Relaxed structures: amorphous Zr50La29Hf21 oxynitride with 44% N

A learned potential made each cell by melting and quenching, and DFT then relaxed it at 0 K.

A cell of the glass, with its volume free (Hf9La11N27O34Zr20), relaxed in r2SCAN+rVV10:
101
Lattice="11.3702 0 0 0 11.3702 0 0 0 11.3702" pbc="T T T"
O 0.131 0.364 0.002
Zr 1.53 7.607 0.264
O 8.54 8.291 0.358
Zr 3.388 2.486 0.746
N 4.587 4.488 0.803
La 9.67 10.213 0.806
Hf 6.809 1.011 0.928
Zr 10.087 1.978 1.034
Hf 1.693 10.908 1.092
N 1.698 3.983 1.161
N 3.488 7.198 1.226
O 0.306 9.071 1.302
Hf 7.767 6.714 1.454
Hf 11.176 5.25 1.61
La 4.808 9.199 1.565
O 8.169 2.645 1.693
N 5.161 1.795 1.928
O 2.066 1.337 2.049
Hf 2.942 5.458 2.19
O 10.814 0.526 2.409
N 10.596 3.418 2.436
N 9.484 6.11 2.355
N 1.088 6.6 2.42
N 7.722 11.3 2.413
O 3.009 10.233 2.598
N 6.871 5.318 2.75
Zr 5.398 3.737 2.794
N 6.608 8.082 2.753
Zr 1.084 2.786 3.244
Zr 8.612 4.148 3.177
Zr 10.926 7.98 3.205
O 9.58 9.534 3.179
N 3.287 3.245 3.381
Zr 7.57 9.646 3.645
La 3.696 0.714 3.798
N 4.203 5.616 3.858
Zr 7.304 1.157 4.209
N 6.844 3.09 4.235
Zr 5.936 6.604 4.159
N 0.646 9.279 4.213
O 5.837 10.943 4.237
Zr 10.94 10.985 4.303
O 0.831 1.254 4.701
N 1.09 4.136 4.906
O 9.278 0.839 5.009
O 9.363 4.07 5.045
O 9.689 7.343 5.024
Zr 3.073 4.278 5.197
La 2.591 8.698 5.289
O 4.897 8.003 5.486
N 7.815 9.586 5.737
N 3.211 10.87 5.85
La 11.004 5.739 6.027
N 6.829 6.094 6.072
O 7.022 1.07 6.262
Hf 8.215 7.713 6.423
La 11.084 2.452 6.524
O 10.548 10.35 6.496
La 7.631 3.747 6.562
La 5.56 10.285 6.578
N 3.472 2.881 6.718
Hf 8.72 11.265 6.811
O 3.326 5.779 6.852
O 0.883 7.712 6.873
Zr 2.814 0.954 7.233
Zr 5.212 6.78 7.303
O 9.823 4.56 7.556
O 6.526 8.213 7.817
N 9.384 1.49 8.03
N 0.946 1.137 8.135
N 9.352 7.665 8.145
O 3.69 8.222 8.056
Zr 10.917 8.962 8.072
O 4.393 0.35 8.246
Hf 3.369 4.154 8.322
O 1.368 4.824 8.332
Zr 2.114 7.027 8.427
O 7.352 10.915 8.429
N 5.113 5.189 8.891
O 7.667 3.541 9.033
Zr 7.682 1.4 9.332
O 10.152 10.302 9.384
Hf 10.836 0.899 9.486
O 0.882 8.244 9.507
La 9.336 5.498 9.589
La 7.478 8.931 9.804
La 4.138 10.339 9.955
O 2.972 3.178 10.056
N 2.596 6.178 10.247
Zr 6.225 4.138 10.345
Zr 1.149 4.289 10.449
O 6.09 2.084 10.572
O 10.916 2.879 10.6
O 5.364 8.202 10.719
N 8.725 0.947 10.972
N 7.299 5.726 11.021
N 11.292 5.855 11.043
Zr 4.481 6.377 11.005
O 3.108 0.553 11.309
O 2.543 9.405 11.344
O 6.087 10.701 11.342

A cell of the glass, with its volume free (Hf8La12N26O33Zr19), relaxed in r2SCAN+rVV10:
98
Lattice="11.3244 0 0 0 11.3244 0 0 0 11.3244" pbc="T T T"
O 2.916 2.439 0.413
N 0.476 0.763 0.48
O 5.94 6.979 0.667
Zr 1.447 10.247 0.846
O 9.445 9.863 0.943
La 0.603 6.146 1.048
La 8.349 7.537 1.06
Zr 4.398 0.99 1.297
N 8.617 1.342 1.308
Zr 8.911 3.426 1.348
Zr 1.023 2.766 1.394
N 3.269 10.479 1.584
N 6.151 11.08 1.782
O 7.994 5.208 1.895
Zr 10.128 0.099 1.991
N 10.646 4.211 1.951
La 5.005 8.807 1.986
La 5.669 4.99 2.059
N 5.67 2.508 2.33
N 0.643 10.036 2.694
O 4.151 6.646 2.809
N 10.067 7.146 2.766
Hf 7.143 1.081 2.899
N 2.035 3.858 2.991
O 6.974 8.064 3.03
O 0.024 1.66 3.118
O 1.483 6.901 3.14
N 3.273 1.222 3.362
O 8.639 3.081 3.54
Zr 9.549 5.325 3.537
Zr 0.172 8.322 3.732
Hf 2.843 5.544 3.847
Zr 2.584 10.569 3.801
N 8.973 0.083 3.908
Zr 4.663 2.559 4.162
Hf 1.685 2.236 4.346
O 4.703 4.616 4.333
N 4.353 9.507 4.452
O 7.613 5.498 4.623
Zr 9.792 1.913 4.679
N 6.129 1.277 4.847
Zr 6.715 7.271 4.843
O 1.764 8.946 5.051
N 10.174 5.171 5.533
O 10.576 8.997 5.471
N 1.919 0.306 5.579
Zr 8.85 10.168 5.6
O 0.141 2.477 5.678
N 2.948 3.135 5.836
O 2.592 6.157 5.793
Zr 5.367 10.812 5.758
Zr 3.579 8.201 5.975
N 7.939 8.263 6.103
N 5.213 6.879 6.24
N 8.547 2.391 6.322
Zr 8.234 4.407 6.309
Zr 4.393 5.002 6.724
O 7.277 10.956 6.667
O 10.168 11.3 6.721
Zr 0.872 10.15 6.787
Hf 6.537 1.818 6.911
La 0.926 4.263 6.912
N 6.181 3.822 7.023
La 9.973 7.101 6.958
Hf 2.746 1.467 7.148
O 4.885 9.433 7.177
N 4.64 0.825 7.257
O 2.431 8.943 7.52
Hf 9.415 1.437 8.015
O 8.708 5.178 8.122
O 11.208 8.701 8.102
La 6.535 8.215 8.237
N 1.499 0.124 8.447
O 0.144 5.824 8.422
N 10.717 2.872 8.571
N 3.527 5.206 8.581
O 7.496 1.636 8.781
O 2.259 2.687 8.789
La 1.883 7.359 9.135
La 3.838 10.504 9.177
O 6.293 6.23 9.293
La 6.689 4.017 9.476
O 9.998 0.406 9.638
Zr 0.625 1.603 9.735
Zr 10.3 4.677 9.724
N 4.215 8.329 9.822
O 7.902 9.232 9.928
La 10.245 9.472 10.022
Hf 2.886 4.01 10.304
Hf 4.699 6.509 10.47
O 5.06 0.587 10.671
O 8.681 3.816 10.689
La 7.392 0.069 10.918
N 0.741 3.851 10.87
O 10.103 6.482 10.862
O 4.891 4.365 11.023
O 1.006 8.622 11.023
O 2.689 5.96 11.076

A cell of the glass, with its volume free (Hf8La11N27O34Zr21), relaxed in r2SCAN+rVV10:
101
Lattice="11.4204 0 0 0 11.4204 0 0 0 11.4204" pbc="T T T"
O 10.44 2.928 0.022
N 3.884 2.426 0.127
O 9.58 10.481 0.55
Hf 9.908 1.065 0.622
Zr 0.026 4.679 0.65
Zr 2.787 0.677 0.664
La 6.23 3.215 0.672
N 0.69 0.788 0.767
O 2.906 10.058 0.889
N 4.794 5.003 0.969
La 0.395 9.557 0.966
N 2.081 4.854 1.162
O 4.916 7.875 1.236
N 7.334 9.262 1.371
La 8.578 6.36 1.786
Zr 3.301 6.422 1.889
N 1.828 7.9 2.443
O 7.676 4.195 2.452
Zr 8.905 10.06 2.536
N 10.688 5.532 2.564
N 9.83 0.809 2.686
O 2.742 1.226 2.66
Zr 2.817 3.444 2.688
N 9.807 8.299 2.672
O 5.578 2.507 2.948
Zr 6.006 8.831 2.864
Zr 0.556 1.126 3.121
N 0.826 3.172 3.142
O 4.601 10.413 3.088
O 0.961 10.421 3.282
Zr 0.082 7.33 3.441
Hf 2.817 9.422 3.411
N 3.554 5.181 3.536
La 8.088 2.211 3.649
N 6.828 7.119 3.886
La 5.868 4.813 4.002
N 7.599 9.858 4.108
O 4.273 8.098 4.178
Zr 11.052 4.444 4.275
La 4.705 0.94 4.36
O 3.224 2.778 4.878
N 0.692 6.075 4.944
Zr 8.513 7.878 4.928
O 6.894 0.945 5.101
O 9.632 3.063 5.158
N 0.668 0.958 5.28
N 10.631 8.479 5.257
O 2.301 9.605 5.362
N 9.325 5.977 5.49
Zr 0.267 10.234 5.567
La 2.702 5.28 5.847
Hf 5.457 7.737 5.807
Hf 7.713 10.771 5.999
O 6.764 3.746 6.059
O 0.75 3.673 6.24
O 4.987 5.858 6.306
Zr 10.576 1.734 6.472
Zr 2.241 2.06 6.482
Zr 11.004 6.872 6.611
N 7.319 8.649 6.571
N 9.571 11.358 6.724
Zr 8.566 4.529 6.778
O 3.392 0.414 6.984
N 4.617 8.896 7.175
Zr 2.811 9.901 7.418
N 0.732 9.982 7.499
O 3.507 3.218 7.614
O 6.542 11.326 7.632
O 9.449 2.87 7.832
N 1.325 6.051 7.754
Zr 5.685 4.416 7.862
O 0.651 2.002 8.014
O 10.162 5.35 7.996
Hf 0.431 4.308 8.223
N 7.348 5.422 8.16
O 10.391 8.003 8.281
Zr 6.317 9.376 8.386
Zr 10.402 10.015 8.747
La 8.125 1.35 8.878
La 4.499 1.187 9.053
O 6.22 2.725 9.059
O 2.909 9.238 9.383
N 8.26 9.745 9.398
La 8.829 6.758 9.538
O 4.631 5.061 9.611
La 1.239 7.356 9.733
O 10.323 0.642 9.797
O 5.745 8.061 9.906
O 2.354 0.741 9.999
Zr 0.64 1.772 10.102
N 1.249 3.83 10.094
O 0.152 9.417 10.219
N 5.448 10.689 10.358
Hf 3.176 4.223 10.925
Hf 4.149 9.113 10.924
Hf 5.434 6.344 10.985
O 3.258 7.044 11.006
N 10.717 6.267 11.072
Zr 7.438 10.445 11.148
O 7.341 5.821 11.25
O 7.875 1.129 11.417

A cell of the glass, with its volume free (Hf8La12N26O33Zr19), relaxed in r2SCAN+rVV10:
98
Lattice="11.2279 0 0 0 11.2279 0 0 0 11.2279" pbc="T T T"
Zr 0.197 4.405 0.274
O 7.926 6.213 0.536
O 7.64 9.917 0.455
N 11.007 6.37 0.621
O 5.232 8.721 0.593
Zr 2.658 1.369 0.693
Zr 9.005 2.465 0.867
O 11.161 9.135 0.922
N 9.814 0.59 1.203
O 4.251 2.61 1.242
O 1.543 3.073 1.219
O 2.713 8.032 1.484
La 8.839 8.086 1.47
Zr 3.873 9.868 1.729
N 7.073 1.949 1.775
O 10.146 3.733 1.881
Hf 3.133 4.345 1.853
Hf 0.738 7.523 1.958
Hf 7.69 11.175 2.006
La 7.178 4.95 2.208
N 2.533 0.208 2.324
N 5.658 10.69 2.482
N 1.765 5.709 2.561
N 4.714 5.426 2.711
N 7.488 7.108 3.186
La 4.889 1.477 3.319
La 11.163 0.801 3.359
O 10.478 7.533 3.354
Hf 3.232 6.984 3.478
O 3.881 8.927 3.621
N 8.335 10.033 3.605
O 3.209 3.453 3.887
O 8.874 4.723 4.045
La 0.01 4.896 4.017
La 6.18 8.874 4.033
O 9.239 1.327 4.641
Hf 4.82 4.485 4.634
N 1.633 7.604 4.643
O 0.65 2.659 4.679
O 5.983 2.671 4.959
Zr 8.127 6.471 4.971
O 0.368 10.263 5.008
Hf 11.039 8.271 5.241
O 6.631 5.116 5.282
O 3.957 6.214 5.256
La 2.707 10.295 5.426
Zr 8.367 10.935 5.449
O 3.413 1.3 5.492
La 8.24 3.169 5.683
Hf 2.284 2.943 5.808
O 6.315 10.524 5.833
N 9.915 6.565 6.061
O 1.282 5.012 6.291
O 4.083 3.883 6.537
N 6.981 7.682 6.48
Zr 2.382 6.934 6.642
O 3.833 8.5 6.574
N 9.416 9.742 6.781
O 7.907 1.188 7.222
La 5.283 1.848 7.281
N 0.72 8.073 7.264
La 5.619 5.757 7.411
Zr 5.54 9.298 7.384
O 10.152 3.31 7.487
O 1.752 11.156 7.501
Zr 10.715 5.266 7.587
O 4.44 11.059 7.721
O 2.021 2.685 7.828
Zr 8.616 8.03 7.824
Zr 0.107 10.064 7.842
N 7.451 4.121 8.02
N 3.33 6.156 8.423
Zr 8.426 10.897 8.715
N 7.067 9.308 8.81
Zr 0.273 2.343 8.942
N 9.472 6.388 8.884
N 10.234 0.708 8.973
Zr 8.385 2.603 8.992
Zr 2.87 4.3 9.073
Zr 2.943 10.732 9.232
O 4.384 9.113 9.298
N 0.783 4.6 9.386
O 4.523 2.937 9.451
O 6.177 6.4 9.547
N 9.85 9.367 9.476
N 1.29 9.7 9.729
N 6.999 0.91 9.826
Zr 7.861 5.429 9.908
La 0.298 7.522 9.86
O 1.359 1.073 10.342
N 10.016 3.138 10.349
Zr 5.937 10.103 10.497
La 4.177 7.069 10.655
N 7.396 3.554 10.801
Hf 10.921 10.698 10.807
N 4.129 0.086 11.003
Zr 5.858 2.237 11.01
O 3.12 4.948 11.089

A cell of the glass, with its volume free (Hf8La11N25O33Zr19), relaxed in r2SCAN+rVV10:
96
Lattice="11.0734 0 0 0 11.0734 0 0 0 11.0734" pbc="T T T"
O 1.647 1.519 0.014
O 6.167 8.729 0.058
Zr 5.443 3.58 0.365
O 10.058 6.32 0.915
La 0.621 8.076 0.864
Hf 8.529 2.232 0.978
N 7.369 3.956 1.027
Zr 4.377 8.651 1.053
N 4.731 1.762 1.208
Hf 0.507 2.738 1.225
O 1.322 4.669 1.167
Zr 2.949 0.53 1.273
N 7.349 0.521 1.548
O 4.267 4.838 1.47
La 7.952 7.532 1.544
N 9.718 9.203 1.581
O 2.929 7.265 1.661
N 10.212 1.034 1.832
N 9.846 3.7 2.2
N 1.753 10.102 2.346
O 5.642 7.66 2.524
O 4.69 10.215 2.571
N 1.731 1.853 2.652
Zr 10.936 5.31 2.658
Zr 8.744 10.628 2.673
Hf 5.665 1.034 2.91
Zr 4.591 5.924 3.239
Zr 8.024 4.243 3.344
Zr 0.468 0.384 3.422
O 9.181 6.156 3.569
O 7.889 8.934 3.559
O 0.871 7.247 3.73
N 6.953 2.457 3.774
Zr 2.375 8.854 3.9
N 6.314 5.182 4.123
Zr 5.91 9.053 4.122
N 0.931 4.36 4.249
Zr 2.413 2.739 4.34
N 4.255 1.692 4.384
N 3.605 4.494 4.476
N 3.537 7.176 4.547
N 9.63 0.117 4.565
La 9.95 8.131 4.685
Zr 5.365 3.442 4.947
O 6.56 10.942 4.899
O 0.929 9.744 4.957
Zr 8.275 1.558 5.243
N 8.976 3.623 5.209
Zr 2.097 5.859 5.226
O 3.965 9.504 5.241
O 0.834 1.788 5.368
N 6.34 7.858 5.657
Hf 10.873 3.747 5.82
O 0.174 5.785 6.406
La 4.216 0.373 6.467
Hf 4.537 7.572 6.521
La 7.521 5.64 6.576
La 11.002 10.855 6.841
N 6.046 3.605 6.874
O 9.712 8.779 6.955
O 3.402 2.828 7.09
N 2.836 6.006 7.229
La 7.241 9.692 7.224
N 8.62 1.414 7.264
O 5.466 6.075 7.664
O 2.273 10.911 7.683
N 0.297 3.534 7.885
O 7.604 7.483 8.033
O 5.982 0.527 8.081
Hf 4.254 4.448 8.096
N 4.945 8.8 8.118
Zr 6.836 2.385 8.303
Hf 1.048 5.469 8.353
Zr 9.764 2.554 8.681
La 2.052 1.976 8.83
O 8.234 4.008 8.768
O 10.979 0.934 8.868
Zr 9.478 8.012 8.916
O 10.215 6.044 9.061
La 2.651 8.969 9.118
O 8.31 9.697 9.441
O 5.202 2.773 9.515
O 2.555 4.321 9.46
Zr 5.946 7.222 9.474
N 0.045 9.003 9.717
O 4.899 5.222 10.032
O 1.589 6.688 10.014
O 7.973 1.61 10.125
N 7.74 6.595 10.421
O 4.036 7.445 10.456
La 6.084 11.022 10.507
Zr 9.02 5.15 10.55
La 10.008 10.802 10.637
O 10.115 2.998 10.714
N 3.595 10.208 10.934
Hf 3.017 5.708 11.059

A cell of the glass, with its volume free (Hf9La11N27O34Zr20), relaxed in r2SCAN+rVV10:
101
Lattice="11.3017 0 0 0 11.3017 0 0 0 11.3017" pbc="T T T"
La 8.752 5.819 0.112
Zr 0.042 9.017 0.205
O 1.535 10.426 0.26
N 6.552 10.71 0.328
Hf 3.158 3.487 0.473
O 10.827 6.998 0.738
O 8.018 1.787 0.795
O 10.409 2.722 0.769
Hf 1.539 6.242 0.751
O 9.862 10.469 0.846
O 6.818 4.781 1.156
N 4.973 2.499 1.293
O 3.438 5.345 1.311
Hf 7.234 9.036 1.473
La 3.661 9.788 1.506
La 0.756 1.133 1.59
O 2.641 7.778 1.628
Hf 6.414 0.868 1.783
N 5.616 8.105 2.128
O 2.276 2.717 2.258
Zr 9.148 2.937 2.307
O 9.461 4.977 2.295
Hf 5.719 3.912 2.553
O 11.233 8.907 2.623
N 1.031 5.896 2.843
Zr 10.424 6.802 2.844
N 8.548 8.125 2.93
Zr 9.526 10.213 2.949
N 7.545 10.749 2.894
O 10.032 1.043 2.972
O 7.206 2.572 3.067
N 2.033 11.043 3.1
O 5.064 0.166 3.206
Zr 3.12 6.546 3.326
N 4.988 5.566 3.482
Zr 6.318 7.203 3.846
La 3.303 1.583 3.98
Zr 1.097 9.759 4.263
O 2.423 8.305 4.384
O 9.377 3.172 4.504
O 5.306 3.193 4.7
Zr 6.525 10.928 4.764
La 0.555 4.677 4.949
O 10.197 6.669 4.877
N 10.186 10.138 5.001
Zr 10.102 1.281 5.1
N 0.786 2.274 5.071
Zr 7.354 3.126 5.192
O 7.149 5.232 5.16
N 4.756 7.363 5.238
N 2.72 5.603 5.265
N 7.032 8.93 5.32
Zr 9.095 8.311 5.487
N 7.919 0.975 5.615
Zr 4.831 5.173 5.662
N 4.785 0.43 6.025
O 1.515 10.948 5.989
Hf 2.709 7.443 6.289
O 0.843 8.12 6.781
Hf 5.783 8.181 6.876
Zr 1.076 2.067 7.023
Hf 3.193 10.814 6.987
O 3.996 3.796 7.071
N 10.364 1.347 7.192
N 6.983 3.07 7.255
Zr 4.972 2.03 7.353
O 5.816 6.247 7.376
N 3.906 8.939 7.371
N 8.904 7.815 7.478
N 0.956 3.961 7.709
Zr 8.237 1.29 7.777
La 7.897 5.34 7.767
La 10.984 10.244 7.768
N 2.934 1.278 8.087
N 2.759 6.574 8.292
O 6.484 9.216 8.535
Zr 2.836 4.596 8.703
La 0.13 6.755 8.668
O 1.899 10.105 8.707
O 5.995 1.036 8.862
N 8.629 10.897 9.003
Hf 2.977 8.403 9.245
Zr 8.403 8.805 9.241
O 9.782 5.278 9.393
O 8.742 2.306 9.539
N 10.443 8.802 9.718
La 11.099 3.309 9.849
O 7.014 5.357 9.877
Zr 5.569 10.479 9.913
Zr 2.167 0.455 9.957
O 11.181 0.684 9.999
N 4.311 4.039 10.105
La 6.408 3.085 10.432
O 1.493 7.743 10.535
N 4.509 8.637 10.469
N 1.565 4.819 10.569
O 3.928 0.074 10.748
Zr 9.25 0.615 10.692
O 1.847 2.151 10.947
O 7.708 7.938 11.071
La 5.234 6.458 11.186
